Relaxed surfaces of Si4Ti3AlGe (I41/amd)

Miller indices refer to the conventional cell with roughly a = 3.6 Å, c = 81.7 Å. A slab's termination, or an adsorbate's site, needn't be the most stable one. Unless it was free, the lattice is the bulk crystal's, which may come from another functional.

A (001) slab with H added as an adsorbate (16 Al, 16 Ge, 1 H, 64 Si and 48 Ti atoms), relaxed in r2SCAN with the first 72 atoms held:
145
Lattice="7.1894 0 0 0 7.1894 0 0 0 53.5011" pbc="T T F"
Ge 0 0 6.048
Ge 3.595 0 6.048
Ge 0 3.595 6.048
Ge 3.595 3.595 6.048
Al 1.797 1.797 6.161
Al 5.392 1.797 6.161
Al 1.797 5.392 6.161
Al 5.392 5.392 6.161
Ti 0 1.797 8.232
Ti 3.595 1.797 8.232
Ti 0 5.392 8.232
Ti 3.595 5.392 8.232
Si 1.797 0 8.667
Si 5.392 0 8.667
Si 1.797 3.595 8.667
Si 5.392 3.595 8.667
Si 1.797 1.797 10.294
Si 5.392 1.797 10.294
Si 1.797 5.392 10.294
Si 5.392 5.392 10.294
Ti 0 0 10.927
Ti 3.595 0 10.927
Ti 0 3.595 10.927
Ti 3.595 3.595 10.927
Si 1.797 0 12.905
Si 5.392 0 12.905
Si 0 1.797 12.905
Si 3.595 1.797 12.905
Si 1.797 3.595 12.905
Si 5.392 3.595 12.905
Si 0 5.392 12.905
Si 3.595 5.392 12.905
Ti 1.797 1.797 14.883
Ti 5.392 1.797 14.883
Ti 1.797 5.392 14.883
Ti 5.392 5.392 14.883
Si 0 0 15.515
Si 3.595 0 15.515
Si 0 3.595 15.515
Si 3.595 3.595 15.515
Si 1.797 0 17.116
Si 5.392 0 17.116
Si 1.797 3.595 17.116
Si 5.392 3.595 17.116
Ti 0 1.797 17.594
Ti 3.595 1.797 17.594
Ti 0 5.392 17.594
Ti 3.595 5.392 17.594
Al 0 0 19.704
Al 3.595 0 19.704
Ge 1.797 1.797 19.709
Ge 5.392 1.797 19.709
Al 0 3.595 19.704
Al 3.595 3.595 19.704
Ge 1.797 5.392 19.709
Ge 5.392 5.392 19.709
Ti 1.797 0 21.81
Ti 5.392 0 21.81
Ti 1.797 3.595 21.81
Ti 5.392 3.595 21.81
Si 0 1.797 22.324
Si 3.595 1.797 22.324
Si 0 5.392 22.324
Si 3.595 5.392 22.324
Si 0 0 23.936
Si 3.595 0 23.936
Si 0 3.595 23.936
Si 3.595 3.595 23.936
Ti 1.797 1.797 24.45
Ti 5.392 1.797 24.45
Ti 1.797 5.392 24.45
Ti 5.392 5.392 24.45
Ge 1.798 3.594 26.55
Ge 5.393 3.594 26.55
Ge 1.798 7.188 26.55
Ge 5.393 7.188 26.55
Al 0.001 1.796 26.56
Al 3.596 1.796 26.56
Al 0.001 5.391 26.56
Al 3.596 5.391 26.56
Ti 0.002 3.593 28.663
Ti 3.597 3.593 28.663
Ti 0.002 7.188 28.663
Ti 3.597 7.188 28.663
Si 1.8 1.796 29.143
Si 5.395 1.796 29.142
Si 1.8 5.39 29.142
Si 5.395 5.39 29.142
Si 0.003 1.796 30.743
Si 3.598 1.796 30.743
Si 0.003 5.39 30.743
Si 3.598 5.39 30.743
Ti 1.801 3.593 31.382
Ti 5.396 3.593 31.382
Ti 1.801 7.187 31.381
Ti 5.396 7.187 31.381
Si 1.802 1.794 33.36
Si 5.396 1.794 33.36
Si 0.004 3.592 33.358
Si 3.6 3.592 33.359
Si 1.802 5.389 33.36
Si 5.397 5.39 33.36
Si 0.004 7.187 33.358
Si 3.599 7.187 33.358
Ti 0.004 1.794 35.335
Ti 3.6 1.794 35.336
Ti 0.005 5.389 35.337
Ti 3.6 5.389 35.337
Si 1.803 3.592 35.966
Si 5.397 3.589 35.967
Si 1.803 7.185 35.966
Si 5.397 7.188 35.967
Si 1.802 1.793 37.562
Si 5.397 1.793 37.57
Si 1.802 5.388 37.568
Si 5.397 5.388 37.562
Ti 0.004 3.59 38.052
Ti 3.601 3.59 38.052
Ti 0.004 7.186 38.053
Ti 3.601 7.186 38.053
Al 1.802 3.586 40.14
Al 5.397 3.589 40.146
Al 1.803 7.187 40.142
Al 5.397 7.184 40.147
Ge 0.003 1.792 40.153
Ge 3.603 1.792 40.153
Ge 0.006 5.387 40.154
Ge 3.6 5.387 40.154
Ti 1.803 5.38 42.247
Ti 1.804 1.793 42.297
Ti 5.398 1.789 42.276
Ti 5.398 5.389 42.282
Si 3.612 3.589 42.724
Si 7.186 3.589 42.726
Si 0.012 7.183 42.726
Si 3.597 7.183 42.726
Si 1.802 3.65 44.448
Si 5.398 0.02 44.487
Si 5.398 3.572 44.52
Si 1.803 7.13 44.501
Ti 0.007 5.396 44.639
Ti 3.598 5.395 44.637
Ti 0.068 1.792 44.686
Ti 3.539 1.793 44.684
H 1.807 1.583 45.62

A (001) slab (16 Al, 16 Ge, 64 Si and 48 Ti atoms), relaxed in r2SCAN with the first 72 atoms held:
144
Lattice="7.1894 0 0 0 7.1894 0 0 0 53.5011" pbc="T T F"
Ti 0 1.797 6.377
Ti 3.595 1.797 6.377
Ti 0 5.392 6.377
Ti 3.595 5.392 6.377
Si 1.797 0 6.467
Si 5.392 0 6.467
Si 1.797 3.595 6.467
Si 5.392 3.595 6.467
Si 0 0 8.276
Si 3.595 0 8.276
Si 0 3.595 8.276
Si 3.595 3.595 8.276
Ti 1.797 1.797 8.715
Ti 5.392 1.797 8.715
Ti 1.797 5.392 8.715
Ti 5.392 5.392 8.715
Al 1.797 0 10.846
Al 5.392 0 10.846
Ge 0 1.797 10.841
Ge 3.595 1.797 10.841
Al 1.797 3.595 10.846
Al 5.392 3.595 10.846
Ge 0 5.392 10.841
Ge 3.595 5.392 10.841
Ti 0 0 12.956
Ti 3.595 0 12.956
Ti 0 3.595 12.956
Ti 3.595 3.595 12.956
Si 1.797 1.797 13.434
Si 5.392 1.797 13.434
Si 1.797 5.392 13.434
Si 5.392 5.392 13.434
Si 1.797 0 15.035
Si 5.392 0 15.035
Si 1.797 3.595 15.035
Si 5.392 3.595 15.035
Ti 0 1.797 15.668
Ti 3.595 1.797 15.668
Ti 0 5.392 15.668
Ti 3.595 5.392 15.668
Si 0 0 17.646
Si 3.595 0 17.646
Si 1.797 1.797 17.646
Si 5.392 1.797 17.646
Si 0 3.595 17.646
Si 3.595 3.595 17.646
Si 1.797 5.392 17.646
Si 5.392 5.392 17.646
Ti 1.797 0 19.623
Ti 5.392 0 19.623
Ti 1.797 3.595 19.623
Ti 5.392 3.595 19.623
Si 0 1.797 20.256
Si 3.595 1.797 20.256
Si 0 5.392 20.256
Si 3.595 5.392 20.256
Si 1.797 1.797 21.857
Si 5.392 1.797 21.857
Si 1.797 5.392 21.857
Si 5.392 5.392 21.857
Ti 0 0 22.335
Ti 3.595 0 22.335
Ti 0 3.595 22.335
Ti 3.595 3.595 22.335
Al 0 1.797 24.445
Al 3.595 1.797 24.445
Al 0 5.392 24.445
Al 3.595 5.392 24.445
Ge 1.797 0 24.45
Ge 5.392 0 24.45
Ge 1.797 3.595 24.45
Ge 5.392 3.595 24.45
Ti 1.797 1.797 26.553
Ti 5.392 1.797 26.553
Ti 1.797 5.392 26.553
Ti 5.392 5.392 26.553
Si 0 0 27.064
Si 3.595 0 27.064
Si 0 3.595 27.064
Si 3.595 3.595 27.064
Si 0 1.797 28.68
Si 3.595 1.797 28.68
Si 0 5.392 28.68
Si 3.595 5.392 28.68
Ti 1.797 0 29.192
Ti 5.392 0 29.191
Ti 1.797 3.595 29.192
Ti 5.392 3.595 29.191
Al 0 0 31.301
Al 3.595 0 31.301
Ge 1.797 1.797 31.293
Ge 5.392 1.797 31.292
Al 0 3.595 31.301
Al 3.595 3.595 31.301
Ge 1.797 5.392 31.293
Ge 5.392 5.392 31.293
Ti 0 1.797 33.408
Ti 3.594 1.797 33.408
Ti -0.001 5.392 33.408
Ti 3.595 5.392 33.408
Si 1.797 -0.001 33.883
Si 5.392 0.001 33.883
Si 1.797 3.595 33.883
Si 5.392 3.594 33.883
Si 0 0 35.483
Si 3.595 0 35.483
Si 0 3.595 35.483
Si 3.595 3.595 35.483
Ti 1.797 1.797 36.119
Ti 5.392 1.797 36.118
Ti 1.797 5.392 36.119
Ti 5.392 5.392 36.119
Si 1.797 0 38.095
Si 5.392 0 38.095
Si 0 1.797 38.09
Si 3.595 1.797 38.09
Si 1.797 3.595 38.095
Si 5.392 3.595 38.095
Si 0 5.392 38.09
Si 3.595 5.392 38.09
Ti 0 0 40.073
Ti 3.595 0 40.073
Ti 0 3.594 40.073
Ti 3.595 3.594 40.073
Si 1.797 1.797 40.692
Si 5.392 1.797 40.69
Si 1.797 5.392 40.691
Si 5.392 5.392 40.691
Si 1.797 0 42.321
Si 5.392 0 42.32
Si 1.797 3.595 42.321
Si 5.392 3.595 42.32
Ti 0 1.797 42.765
Ti 3.595 1.797 42.765
Ti 0 5.392 42.764
Ti 3.595 5.392 42.764
Al 1.797 1.797 44.833
Al 5.392 1.797 44.832
Al 1.797 5.392 44.831
Al 5.392 5.392 44.834
Ge 0 0 44.943
Ge 3.595 0 44.943
Ge 0 3.595 44.943
Ge 3.595 3.595 44.943
